Relaxed structures from a DFT study of these cases:
- an O vacancy with added N near the interface of amorphous Al2O3 on bixbyite In2O3(001)
- an O vacancy near the interface of amorphous Al2O3 on bixbyite In2O3(001)

They can include metastable forms and reference structures, such as a clean host or a free molecule. Learned potentials proposed many of the starting structures, and made any amorphous part.

A periodic cell (Al44In48NO137, charge +2, net moment 1 μB), relaxed in r2SCAN:
230
Lattice="10.1571 0 0 0 10.1571 0 0 0 26.5713" pbc="T T T"
O 6.487 4.049 0.112
O 1.959 4.531 0.268
O 3.874 9.501 0.317
In 2.682 7.797 0.94
In 7.867 2.707 1.107
In 0.078 4.973 1.084
In 7.599 7.777 1.131
In 0.212 9.861 1.052
In 5.288 0.586 1.229
In 2.702 2.796 1.224
In 5.35 5.445 1.255
O 9.307 1.255 2.089
O 1.199 6.453 2.123
O 6.301 9.11 2.128
O 4.199 4.043 2.224
O 4.002 6.803 2.323
O 1.713 9.182 2.397
O 3.656 1.343 2.534
O 8.732 4.139 2.48
O 6.794 6.351 2.521
O 9.07 8.676 2.456
O 6.499 1.75 2.614
O 1.365 3.637 2.675
In 7.816 0.127 3.31
In 2.653 5.249 3.295
In 0.467 7.764 3.628
In 4.906 2.675 3.749
In 9.97 2.672 3.67
In 5.513 7.76 3.654
In 2.658 0.15 3.974
In 7.776 5.217 4.05
O 1.334 1.688 4.829
O 6.431 3.661 4.838
O 9.098 6.802 4.794
O 3.995 8.718 4.751
O 8.731 1.256 4.874
O 3.64 4.127 4.904
O 1.716 6.341 4.865
O 6.784 9.187 4.853
O 6.307 6.425 5.234
O 1.239 9.097 5.2
O 4.096 1.324 5.276
O 9.186 4.013 5.259
In 0.138 0.474 6.208
In 2.671 2.683 6.205
In 7.764 2.672 6.222
In 5.208 4.876 6.224
In 0.147 5.565 6.188
In 2.659 7.759 6.184
In 7.744 7.764 6.189
In 5.222 9.948 6.191
O 6.327 1.329 7.22
O 1.234 4.014 7.201
O 4.081 6.412 7.17
O 9.168 9.102 7.184
O 8.714 6.327 7.546
O 3.637 9.177 7.537
O 1.7 1.259 7.586
O 6.775 4.082 7.579
O 1.325 6.79 7.629
O 6.409 8.728 7.627
O 9.088 1.701 7.662
O 4.009 3.626 7.678
In 7.737 0.139 8.411
In 2.653 5.2 8.376
In 9.929 7.746 8.715
In 4.857 7.757 8.703
In 0.477 2.664 8.755
In 5.554 2.653 8.77
In 2.685 0.139 9.077
In 7.763 5.197 9.073
O 6.392 6.774 9.822
O 1.304 8.734 9.847
O 4.024 1.681 9.945
O 9.085 3.603 9.926
O 3.605 6.326 9.901
O 8.703 9.171 9.947
O 6.774 1.216 10.038
O 1.702 4.083 9.979
O 6.358 3.991 10.334
O 9.167 6.395 10.325
O 4.097 9.105 10.321
O 1.248 1.318 10.369
In 5.187 5.528 11.177
In 2.642 7.764 11.196
In 7.718 7.753 11.236
In 2.678 2.63 11.306
In 7.73 2.662 11.339
In 0.123 4.833 11.259
In 0.114 9.935 11.269
In 5.18 0.469 11.372
O 4.105 3.974 12.187
O 9.182 1.328 12.344
O 1.182 6.39 12.276
O 6.3 9.059 12.334
O 6.783 6.271 12.537
O 3.995 6.81 12.546
O 1.672 9.096 12.634
O 8.8 4.047 12.741
O 9.078 8.735 12.679
O 1.395 3.62 12.757
O 3.639 1.217 12.856
O 6.382 1.731 12.853
In 2.682 5.302 13.328
In 7.732 0.102 13.44
In 10.116 2.599 13.834
In 5.515 7.54 13.771
In 0.418 7.673 13.809
In 4.776 2.827 13.91
In 7.857 5.305 14.09
In 2.663 10.018 14.214
O 3.961 4.664 14.794
O 8.835 7.018 14.833
O 4.182 8.636 14.96
O 8.785 1.136 15.145
O 1.239 1.383 15.084
O 6.577 3.467 15.087
O 1.937 6.38 15.142
O 6.807 9.155 15.111
O 6.284 6.189 15.261
O 1.139 8.92 15.433
O 9.169 3.834 15.531
N 3.723 2.081 15.809
Al 7.916 2.545 15.824
O 3.962 0.734 15.851
Al 5.258 9.615 15.943
Al 7.957 8.06 16.004
Al 0.073 0.153 16.098
Al 6.002 4.761 16.245
Al 3.018 5.072 16.239
O 1.524 4.014 16.307
Al 1.6 7.357 16.636
Al 1.906 2.284 16.657
Al 10.1 4.776 16.794
O 9.146 9.075 16.891
O 4.576 4.241 17.12
O 0.037 6.524 17.168
O 7.347 2.115 17.417
O 7.46 4.833 17.385
O 7.078 7.583 17.439
O 0.724 1.126 17.484
O 2.797 6.233 17.574
O 5.704 9.865 17.581
O 1.428 8.539 18.011
O 2.442 2.877 18.378
O 9.742 3.933 18.366
Al 9.839 8.128 18.373
Al 4.166 3.3 18.54
Al 7.554 6.237 18.485
Al 6.561 0.921 18.637
Al 7.979 3.367 18.6
Al 5.926 8.346 18.713
O 4.17 8.04 18.943
Al 0.797 0.73 19.242
O 5.024 1.887 19.279
Al 2.62 8.752 19.316
Al 1.099 3.62 19.372
Al 3.298 6.25 19.374
O 6.263 6.738 19.539
O 8.91 6.943 19.471
O 9.753 9.568 19.584
O 2.505 0.314 19.695
O 6.891 4.152 19.729
O 4.255 4.644 19.651
O 6.878 9.594 19.657
O 7.765 1.829 19.802
O 0.353 2.196 20.159
O 1.857 4.963 20.19
O 2.103 7.383 20.276
Al 3.973 1.063 20.735
Al 5.919 5.454 20.702
Al 8.321 9.745 20.705
Al 6.485 2.719 20.89
O 4.283 6.33 21.229
Al 8.59 6.766 21.287
Al 3.699 4.284 21.416
Al 9.278 2.326 21.531
O 3.111 2.521 21.457
Al 1.671 6.217 21.637
O 5.59 1.304 21.654
O 3.767 9.557 21.744
O 5.438 4.01 21.796
O 7.309 5.726 21.823
O 7.937 8.361 21.808
O 9.137 0.591 21.965
O 10.074 6.134 22.013
O 7.774 3.012 22.067
Al 3.995 7.782 22.214
O 0.16 3.435 22.457
O 2.483 4.719 22.639
Al 1.831 2.899 22.79
O 2.396 7.413 22.846
O 1.478 1.017 22.89
Al 6.973 4.262 23.125
Al 2.933 0.058 23.165
Al 10.151 0.127 23.379
Al 5.753 1.227 23.424
Al 9.989 4.975 23.422
Al 6.958 8.304 23.359
O 5.235 7.767 23.491
O 0.106 8.626 23.932
O 6.917 10.052 23.939
O 4.119 0.988 24.062
O 6.191 2.759 24.139
O 8.464 4.684 24.189
O 6.143 5.41 24.195
O 7.966 7.391 24.444
Al 1.766 7.758 24.534
O 1.636 3.211 24.566
O 0.874 5.923 24.56
O 2.513 9.405 24.618
O 9.484 1.111 24.743
Al 4.846 6.383 24.9
Al 2.334 4.92 25.171
O 4.11 4.61 25.281
Al 7.51 5.811 25.287
Al 7.928 0.387 25.356
O 3.146 6.846 25.438
Al 9.462 7.809 25.389
Al 0.469 2.293 25.559
Al 5.28 3.297 25.555
Al 3.244 0.514 25.723
O 6.031 6.762 26.299
O 0.896 8.12 26.299
O 8.62 9.187 26.293
O 4.227 2.033 26.407
O 1.598 1.206 26.497
O 6.937 1.199 26.497
O 9.589 3.248 26.558
O 8.809 6.37 26.55

A periodic cell (Al44In48NO137, charge +1, net moment 2 μB), relaxed in r2SCAN:
230
Lattice="10.1571 0 0 0 10.1571 0 0 0 26.5713" pbc="T T T"
O 6.501 4.05 0.097
O 1.959 4.511 0.256
O 3.883 9.483 0.316
In 2.683 7.782 0.946
In 7.873 2.7 1.109
In 0.088 4.96 1.087
In 7.607 7.765 1.139
In 0.215 9.846 1.057
In 5.291 0.575 1.235
In 2.708 2.789 1.228
In 5.357 5.439 1.26
O 9.312 1.249 2.079
O 1.207 6.447 2.118
O 6.309 9.102 2.123
O 4.207 4.033 2.214
O 4.01 6.796 2.321
O 1.723 9.175 2.391
O 3.663 1.338 2.528
O 8.737 4.136 2.472
O 6.801 6.345 2.517
O 9.079 8.668 2.452
O 6.505 1.746 2.606
O 1.367 3.64 2.667
In 7.824 0.125 3.314
In 2.661 5.247 3.302
In 0.478 7.76 3.634
In 9.976 2.672 3.673
In 5.52 7.76 3.661
In 4.917 2.674 3.752
In 2.664 0.152 3.977
In 7.788 5.219 4.053
O 4.001 8.723 4.745
O 1.347 1.694 4.818
O 6.442 3.668 4.827
O 9.105 6.806 4.788
O 6.791 9.189 4.846
O 8.741 1.262 4.864
O 3.653 4.132 4.895
O 1.726 6.348 4.862
O 9.201 4.02 5.25
O 6.317 6.431 5.229
O 1.246 9.103 5.193
O 4.104 1.329 5.267
In 0.151 0.483 6.211
In 2.682 2.692 6.208
In 7.774 2.682 6.222
In 5.218 4.886 6.227
In 0.156 5.574 6.196
In 2.668 7.769 6.19
In 7.755 7.771 6.194
In 5.231 9.959 6.194
O 6.336 1.344 7.206
O 1.252 4.029 7.193
O 4.093 6.426 7.173
O 9.181 9.111 7.179
O 8.73 6.341 7.543
O 3.644 9.192 7.533
O 1.712 1.268 7.574
O 6.789 4.1 7.567
O 1.337 6.806 7.628
O 6.417 8.74 7.62
O 9.102 1.716 7.65
O 4.019 3.643 7.67
In 7.75 0.153 8.407
In 2.669 5.222 8.39
In 0.49 2.684 8.748
In 4.862 7.776 8.711
In 9.947 7.764 8.726
In 5.566 2.673 8.767
In 2.689 0.149 9.079
In 7.775 5.216 9.071
O 6.407 6.797 9.816
O 4.033 1.695 9.933
O 9.107 3.633 9.914
O 3.612 6.361 9.924
O 1.323 8.742 9.87
O 8.72 9.196 9.947
O 6.785 1.235 10.016
O 1.713 4.112 9.973
O 1.259 1.34 10.35
O 6.376 4.018 10.327
O 9.18 6.42 10.329
O 4.103 9.115 10.328
In 5.206 5.567 11.182
In 2.655 7.79 11.248
In 7.723 7.778 11.232
In 2.687 2.655 11.294
In 7.763 2.679 11.307
In 0.136 4.866 11.267
In 0.136 9.962 11.272
In 5.189 0.481 11.35
O 4.134 4.013 12.153
O 9.205 1.352 12.347
O 1.193 6.409 12.335
O 6.304 9.088 12.334
O 6.766 6.333 12.554
O 3.99 6.817 12.617
O 1.381 3.634 12.724
O 8.787 4.081 12.749
O 9.081 8.749 12.673
O 1.68 9.149 12.674
O 6.431 1.739 12.801
O 3.645 1.271 12.852
In 2.703 5.267 13.347
In 7.756 0.117 13.422
In 10.099 2.647 13.828
In 4.877 2.798 13.803
In 5.497 7.626 13.804
In 0.392 7.708 13.804
In 7.793 5.319 14.087
In 2.625 10.123 14.272
O 3.732 4.24 14.809
O 8.794 7.013 14.855
O 4.235 8.893 14.939
O 1.111 1.414 15.113
O 6.607 3.474 15.081
O 6.847 9.171 15.115
O 8.727 1.09 15.177
O 6.107 6.108 15.236
O 2.1 6.324 15.213
O 1.102 8.884 15.455
O 9.167 3.8 15.57
O 4.764 1.443 15.748
Al 7.911 2.52 15.836
Al 5.349 9.832 15.892
N 3.423 1.221 16.012
Al 7.967 8.087 16.017
Al 0.027 0.14 16.106
Al 6.017 4.708 16.283
Al 3 4.974 16.265
O 1.5 3.943 16.397
Al 1.871 2.198 16.713
Al 1.628 7.295 16.661
Al 10.088 4.725 16.831
O 9.134 9.061 16.946
O 4.576 4.16 17.114
O 0.048 6.479 17.165
O 7.346 2.095 17.442
O 7.466 4.811 17.41
O 7.054 7.556 17.407
O 0.68 1.075 17.528
O 2.798 6.145 17.629
O 5.651 9.847 17.585
O 1.439 8.486 18.026
O 2.445 2.82 18.424
O 9.731 3.909 18.422
Al 9.852 8.109 18.387
Al 7.565 6.24 18.461
Al 6.542 0.884 18.641
Al 4.168 3.254 18.556
Al 7.982 3.326 18.625
Al 5.898 8.311 18.676
O 4.16 8.001 18.97
Al 0.788 0.696 19.277
O 5.019 1.844 19.308
Al 2.614 8.713 19.336
Al 1.105 3.585 19.399
Al 3.307 6.214 19.395
O 6.254 6.686 19.508
O 8.908 6.926 19.466
O 6.868 9.541 19.634
O 9.758 9.53 19.617
O 2.495 0.274 19.719
O 6.864 4.07 19.738
O 4.262 4.602 19.663
O 7.763 1.75 19.832
O 0.352 2.164 20.192
O 1.871 4.911 20.24
O 2.098 7.342 20.297
Al 3.966 1.027 20.749
Al 5.917 5.403 20.681
Al 8.298 9.746 20.698
Al 6.477 2.667 20.905
O 4.285 6.295 21.233
Al 8.581 6.752 21.282
Al 3.693 4.255 21.428
O 3.111 2.489 21.477
Al 9.279 2.297 21.559
O 5.587 1.26 21.675
Al 1.667 6.186 21.658
O 5.434 3.976 21.809
O 7.307 5.694 21.799
O 7.92 8.345 21.804
O 3.761 9.525 21.754
O 9.128 0.562 21.984
O 10.064 6.112 22.014
O 7.77 2.983 22.076
Al 3.994 7.75 22.215
O 0.159 3.411 22.481
O 2.493 4.69 22.675
Al 1.833 2.868 22.805
O 1.474 0.985 22.892
O 2.398 7.384 22.858
Al 6.959 4.241 23.119
Al 2.928 0.026 23.174
Al 10.149 0.097 23.387
Al 5.748 1.2 23.443
Al 9.971 4.957 23.427
Al 6.954 8.285 23.361
O 5.232 7.751 23.491
O 0.103 8.595 23.932
O 6.915 10.03 23.951
O 4.114 0.958 24.07
O 6.185 2.738 24.143
O 8.448 4.662 24.188
O 6.136 5.397 24.183
O 7.963 7.365 24.439
Al 1.763 7.733 24.547
O 1.653 3.166 24.577
O 0.87 5.891 24.557
O 2.503 9.383 24.63
O 9.488 1.086 24.749
Al 4.841 6.363 24.901
Al 2.337 4.889 25.156
O 4.114 4.591 25.283
Al 7.497 5.786 25.294
Al 7.929 0.37 25.363
O 3.145 6.824 25.437
Al 9.455 7.785 25.391
Al 0.473 2.269 25.568
Al 5.283 3.281 25.562
Al 3.242 0.496 25.731
O 6.028 6.747 26.292
O 0.892 8.091 26.296
O 8.619 9.167 26.291
O 4.23 2.018 26.407
O 1.6 1.183 26.504
O 6.939 1.193 26.494
O 9.591 3.236 26.549
O 8.805 6.352 26.547

A periodic cell (Al44In48NO137, charge +1, net moment 2 μB), relaxed in r2SCAN:
230
Lattice="10.1571 0 0 0 10.1571 0 0 0 26.5713" pbc="T T T"
O 6.493 4.045 0.114
O 1.96 4.528 0.27
O 3.876 9.481 0.342
In 2.677 7.775 0.941
In 7.874 2.704 1.107
In 0.079 4.973 1.067
In 7.596 7.759 1.132
In 0.211 9.835 1.054
In 5.29 0.578 1.24
In 2.704 2.793 1.227
In 5.339 5.44 1.242
O 9.314 1.246 2.085
O 1.197 6.442 2.133
O 6.307 9.101 2.13
O 4.203 4.038 2.224
O 4.003 6.798 2.329
O 1.718 9.172 2.405
O 3.663 1.342 2.541
O 8.744 4.138 2.474
O 6.79 6.34 2.516
O 9.072 8.662 2.461
O 6.507 1.746 2.619
O 1.375 3.633 2.68
In 7.827 0.124 3.309
In 2.656 5.247 3.3
In 0.48 7.765 3.636
In 9.98 2.671 3.666
In 5.519 7.758 3.655
In 4.919 2.679 3.75
In 2.667 0.152 3.977
In 7.792 5.223 4.044
O 1.351 1.697 4.826
O 6.447 3.674 4.823
O 9.111 6.806 4.793
O 4.009 8.723 4.754
O 6.797 9.19 4.849
O 8.747 1.262 4.864
O 3.659 4.138 4.903
O 1.735 6.352 4.873
O 6.323 6.436 5.231
O 1.256 9.104 5.205
O 4.107 1.331 5.273
O 9.21 4.025 5.252
In 0.16 0.489 6.207
In 2.692 2.697 6.206
In 7.785 2.687 6.213
In 5.226 4.891 6.223
In 0.166 5.577 6.198
In 2.678 7.771 6.198
In 7.761 7.774 6.189
In 5.238 9.96 6.19
O 6.346 1.351 7.184
O 1.27 4.038 7.196
O 4.107 6.431 7.185
O 9.192 9.112 7.175
O 8.74 6.353 7.543
O 3.655 9.195 7.544
O 1.73 1.272 7.579
O 9.121 1.718 7.64
O 6.804 4.112 7.553
O 1.348 6.807 7.639
O 6.425 8.743 7.619
O 4.03 3.648 7.671
In 7.765 0.155 8.387
In 2.687 5.227 8.401
In 0.513 2.689 8.742
In 4.878 7.783 8.724
In 9.958 7.773 8.732
In 5.583 2.685 8.756
In 2.701 0.158 9.091
In 7.782 5.234 9.066
O 6.425 6.817 9.829
O 4.04 1.716 9.94
O 9.13 3.652 9.858
O 3.64 6.363 9.937
O 1.336 8.75 9.87
O 8.731 9.204 9.941
O 6.809 1.254 9.956
O 1.731 4.116 9.979
O 6.385 4.041 10.294
O 9.204 6.427 10.323
O 4.113 9.132 10.332
O 1.274 1.35 10.353
In 5.242 5.573 11.219
In 2.674 7.786 11.249
In 5.221 0.515 11.323
In 2.693 2.671 11.325
In 7.805 2.7 11.262
In 0.149 4.862 11.274
In 7.752 7.777 11.254
In 0.135 9.984 11.277
O 4.152 4.02 12.168
O 1.228 6.409 12.33
O 6.315 9.119 12.301
O 9.231 1.372 12.374
O 6.454 1.803 12.649
O 8.775 4.103 12.636
O 6.803 6.339 12.569
O 4.008 6.835 12.641
O 1.692 9.153 12.637
O 1.369 3.627 12.743
O 9.099 8.774 12.661
O 3.65 1.295 12.865
In 7.739 0.15 13.411
In 2.717 5.252 13.374
In 4.936 2.773 13.838
In 0.428 7.723 13.799
In 5.524 7.663 13.807
In 10.036 2.726 13.923
In 7.878 5.295 14.116
In 2.603 0.006 14.213
O 3.743 4.21 14.822
O 8.879 7.018 14.809
O 4.223 9.064 14.932
O 6.909 9.016 15.024
O 1.23 1.427 15.148
O 6.665 3.637 15.073
O 8.728 1.163 15.176
O 5.825 1.287 15.222
O 6.143 6.22 15.233
O 2.144 6.367 15.223
O 9.283 4.119 15.355
O 1.127 8.946 15.424
Al 7.295 2.101 15.768
Al 5.502 9.854 15.819
Al 8.031 8.031 15.987
Al 0.028 0.176 16.113
Al 6.045 4.837 16.277
Al 3.035 4.997 16.29
O 1.527 3.978 16.4
Al 10.119 4.809 16.747
Al 1.638 7.316 16.694
Al 1.798 2.247 16.786
N 3.69 1.882 16.887
O 9.139 9.087 16.907
O 4.617 4.333 17.139
O 0.034 6.551 17.158
O 7.495 4.889 17.387
O 7.09 7.59 17.389
O 0.614 1.113 17.547
O 7.295 2.08 17.528
O 5.635 9.848 17.537
O 2.756 6.16 17.654
O 1.429 8.533 18.026
O 9.729 3.966 18.345
Al 4.159 3.149 18.442
Al 7.979 3.455 18.446
Al 7.608 6.305 18.449
Al 9.838 8.178 18.397
O 2.352 2.886 18.515
Al 5.85 8.271 18.626
Al 6.485 0.821 18.706
O 4.126 8.004 18.962
Al 0.745 0.743 19.305
O 5.026 1.821 19.41
Al 1.028 3.652 19.426
Al 3.308 6.196 19.41
O 6.203 6.596 19.407
Al 2.591 8.731 19.355
O 8.91 6.97 19.477
O 4.241 4.522 19.633
O 6.779 9.423 19.624
O 9.712 9.576 19.612
O 2.451 0.294 19.743
O 6.904 3.937 19.712
O 7.7 1.471 19.997
O 0.267 2.222 20.196
O 1.848 4.933 20.281
O 2.086 7.356 20.312
Al 5.91 5.315 20.597
Al 8.205 9.862 20.674
Al 3.942 1.023 20.784
Al 6.46 2.571 20.899
O 4.27 6.27 21.186
Al 8.555 6.797 21.288
Al 3.674 4.224 21.402
O 3.087 2.471 21.519
Al 9.258 2.288 21.607
O 5.545 1.219 21.745
O 7.287 5.688 21.731
Al 1.651 6.194 21.667
O 5.43 3.947 21.783
O 7.886 8.389 21.804
O 3.724 9.507 21.761
O 9.147 0.555 22.027
O 10.04 6.13 22.025
O 7.742 2.967 22.083
Al 3.985 7.728 22.183
O 0.15 3.403 22.529
O 2.503 4.679 22.698
Al 1.834 2.865 22.834
O 1.478 0.978 22.94
O 2.403 7.365 22.872
Al 6.922 4.245 23.08
Al 2.925 0.004 23.199
Al 10.153 0.082 23.403
Al 9.947 4.966 23.423
Al 6.934 8.304 23.351
Al 5.731 1.194 23.488
O 5.211 7.75 23.479
O 0.105 8.576 23.95
O 6.898 10.028 23.99
O 4.103 0.931 24.118
O 6.164 2.742 24.161
O 8.418 4.672 24.169
O 6.111 5.403 24.162
O 7.945 7.376 24.433
Al 1.754 7.72 24.549
O 1.674 3.151 24.612
O 0.855 5.88 24.57
O 2.488 9.367 24.659
O 9.493 1.064 24.784
Al 4.827 6.375 24.887
Al 2.333 4.877 25.154
O 4.114 4.602 25.325
Al 7.478 5.794 25.265
Al 7.927 0.361 25.379
Al 9.444 7.775 25.39
O 3.134 6.826 25.45
Al 0.474 2.256 25.577
Al 5.275 3.284 25.576
Al 3.232 0.484 25.747
O 6.02 6.75 26.285
O 0.875 8.08 26.322
O 8.609 9.153 26.306
O 4.228 2.018 26.43
O 1.596 1.177 26.532
O 6.945 1.186 26.517
O 8.789 6.344 26.54
O 9.594 3.236 26.553

A periodic cell (Al44In48NO137, charge +3, net moment 2 μB), relaxed in r2SCAN:
230
Lattice="10.1571 0 0 0 10.1571 0 0 0 26.5713" pbc="T T T"
O 6.511 4.069 0.096
O 1.964 4.536 0.284
O 3.879 9.495 0.322
In 2.683 7.795 0.949
In 7.874 2.713 1.108
In 0.081 4.978 1.087
In 7.6 7.776 1.141
In 0.213 9.856 1.058
In 5.291 0.584 1.232
In 2.706 2.796 1.23
In 5.349 5.445 1.256
O 9.31 1.257 2.089
O 1.202 6.455 2.129
O 6.304 9.112 2.133
O 4.208 4.04 2.225
O 4.005 6.803 2.33
O 1.717 9.182 2.403
O 3.664 1.344 2.537
O 8.739 4.141 2.482
O 6.793 6.35 2.525
O 9.072 8.676 2.462
O 6.506 1.755 2.612
O 1.374 3.638 2.684
In 7.821 0.131 3.307
In 2.658 5.251 3.292
In 0.473 7.767 3.629
In 4.916 2.677 3.746
In 9.975 2.673 3.666
In 5.516 7.762 3.653
In 2.664 0.154 3.971
In 7.784 5.221 4.047
O 1.342 1.692 4.828
O 6.438 3.667 4.839
O 9.106 6.805 4.796
O 4.004 8.725 4.755
O 8.738 1.259 4.874
O 3.65 4.135 4.906
O 1.726 6.345 4.867
O 6.793 9.193 4.854
O 6.315 6.432 5.238
O 1.248 9.1 5.203
O 4.105 1.331 5.277
O 9.195 4.017 5.26
In 0.148 0.479 6.197
In 2.682 2.691 6.194
In 7.773 2.677 6.211
In 5.216 4.883 6.216
In 0.158 5.569 6.177
In 2.668 7.764 6.176
In 7.753 7.77 6.179
In 5.232 9.958 6.18
O 6.334 1.339 7.218
O 1.248 4.024 7.196
O 4.092 6.419 7.176
O 9.18 9.109 7.183
O 8.728 6.336 7.548
O 3.648 9.183 7.539
O 1.712 1.266 7.581
O 6.785 4.091 7.579
O 1.339 6.797 7.629
O 6.42 8.737 7.625
O 9.097 1.71 7.659
O 4.015 3.635 7.685
In 7.75 0.146 8.388
In 2.666 5.215 8.367
In 0.49 2.678 8.727
In 4.865 7.769 8.687
In 9.942 7.752 8.7
In 5.57 2.67 8.757
In 2.692 0.14 9.063
In 7.779 5.205 9.06
O 6.405 6.791 9.812
O 1.315 8.73 9.849
O 4.043 1.684 9.944
O 9.112 3.618 9.917
O 3.612 6.345 9.916
O 8.709 9.184 9.945
O 6.798 1.223 10.027
O 1.708 4.111 9.973
O 1.261 1.329 10.35
O 6.384 4.005 10.343
O 9.18 6.406 10.333
O 4.099 9.102 10.333
In 5.207 5.568 11.155
In 2.644 7.758 11.205
In 7.727 7.76 11.218
In 0.123 9.947 11.234
In 5.207 0.461 11.323
In 2.679 2.656 11.259
In 7.779 2.666 11.3
In 0.131 4.846 11.26
O 4.117 4.025 12.126
O 1.187 6.382 12.335
O 6.309 9.082 12.343
O 9.229 1.338 12.358
O 6.765 6.32 12.541
O 3.977 6.815 12.614
O 1.659 9.111 12.614
O 1.386 3.606 12.726
O 9.083 8.732 12.665
O 6.441 1.721 12.807
O 8.794 4.056 12.753
O 3.656 1.272 12.854
In 7.783 0.102 13.411
In 2.695 5.258 13.352
In 4.894 2.844 13.724
In 5.495 7.612 13.774
In 0.389 7.685 13.797
In 10.134 2.625 13.856
In 7.79 5.298 14.072
In 2.604 10.099 14.148
O 3.7 4.185 14.803
O 8.799 6.983 14.838
O 4.203 8.953 14.922
O 6.585 3.445 15.078
O 6.869 9.142 15.104
O 8.83 1.107 15.157
O 1.324 1.406 15.169
O 6.088 6.09 15.201
O 2.121 6.337 15.207
O 1.123 8.912 15.399
O 9.166 3.795 15.544
O 4.62 1.339 15.676
Al 7.923 2.511 15.828
Al 5.393 9.718 15.914
Al 7.994 8.046 16.028
Al 0.069 0.108 16.134
Al 6.022 4.71 16.287
Al 2.997 4.971 16.266
O 1.468 3.966 16.375
N 3.736 1.629 16.535
Al 1.637 7.267 16.688
Al 1.778 2.257 16.802
Al 10.049 4.739 16.838
O 9.15 9.042 16.93
O 4.571 4.179 17.114
O 0.04 6.487 17.151
O 7.324 2.091 17.413
O 7.481 4.823 17.376
O 7.035 7.549 17.4
O 0.631 1.092 17.551
O 2.789 6.136 17.633
O 5.636 9.868 17.585
O 1.435 8.502 18
O 2.385 2.877 18.446
O 9.713 3.909 18.415
Al 9.853 8.11 18.41
Al 7.543 6.227 18.482
Al 4.133 3.271 18.569
Al 7.966 3.314 18.633
Al 6.523 0.903 18.662
Al 5.889 8.315 18.703
O 4.142 8.026 18.948
Al 0.756 0.72 19.322
O 4.986 1.854 19.295
Al 2.601 8.739 19.339
Al 3.283 6.228 19.418
Al 1.061 3.628 19.45
O 6.236 6.708 19.513
O 8.897 6.926 19.465
O 9.743 9.536 19.621
O 6.864 9.554 19.631
O 2.469 0.302 19.71
O 6.858 4.119 19.715
O 4.236 4.617 19.668
O 7.719 1.787 19.801
O 0.314 2.193 20.215
O 1.846 4.954 20.25
O 2.069 7.372 20.289
Al 5.904 5.434 20.698
Al 8.287 9.742 20.72
Al 3.958 1.047 20.765
Al 6.476 2.703 20.91
O 4.269 6.328 21.223
Al 8.579 6.76 21.299
Al 3.69 4.267 21.442
O 3.1 2.509 21.479
Al 9.294 2.317 21.625
O 5.587 1.287 21.668
Al 1.66 6.215 21.677
O 3.749 9.548 21.747
O 5.432 3.998 21.804
O 7.299 5.71 21.804
O 7.91 8.351 21.811
O 9.12 0.574 21.989
O 10.059 6.128 22.031
O 7.774 3.013 22.067
Al 3.992 7.774 22.228
O 0.171 3.437 22.516
O 2.498 4.711 22.682
Al 1.845 2.891 22.836
O 1.465 1.005 22.894
O 2.393 7.412 22.862
Al 6.959 4.26 23.134
Al 2.918 0.043 23.18
Al 10.148 0.104 23.401
Al 5.744 1.215 23.444
Al 6.949 8.298 23.379
Al 9.97 4.983 23.453
O 5.226 7.769 23.498
O 0.098 8.604 23.941
O 6.913 10.047 23.952
O 4.108 0.976 24.067
O 6.181 2.757 24.138
O 8.443 4.675 24.2
O 6.13 5.417 24.188
O 7.959 7.375 24.451
O 1.669 3.182 24.604
O 0.874 5.909 24.575
Al 1.758 7.751 24.558
O 2.495 9.402 24.636
O 9.486 1.102 24.754
Al 4.84 6.381 24.913
Al 2.343 4.912 25.185
O 4.12 4.611 25.314
Al 7.49 5.794 25.309
Al 7.926 0.384 25.369
O 3.142 6.841 25.445
Al 9.451 7.797 25.403
Al 0.475 2.281 25.578
Al 5.287 3.292 25.568
Al 3.24 0.509 25.737
O 6.027 6.764 26.303
O 0.889 8.108 26.309
O 8.614 9.182 26.301
O 4.23 2.029 26.413
O 1.598 1.194 26.518
O 6.934 1.21 26.496
O 9.595 3.25 26.559
O 8.803 6.364 26.559
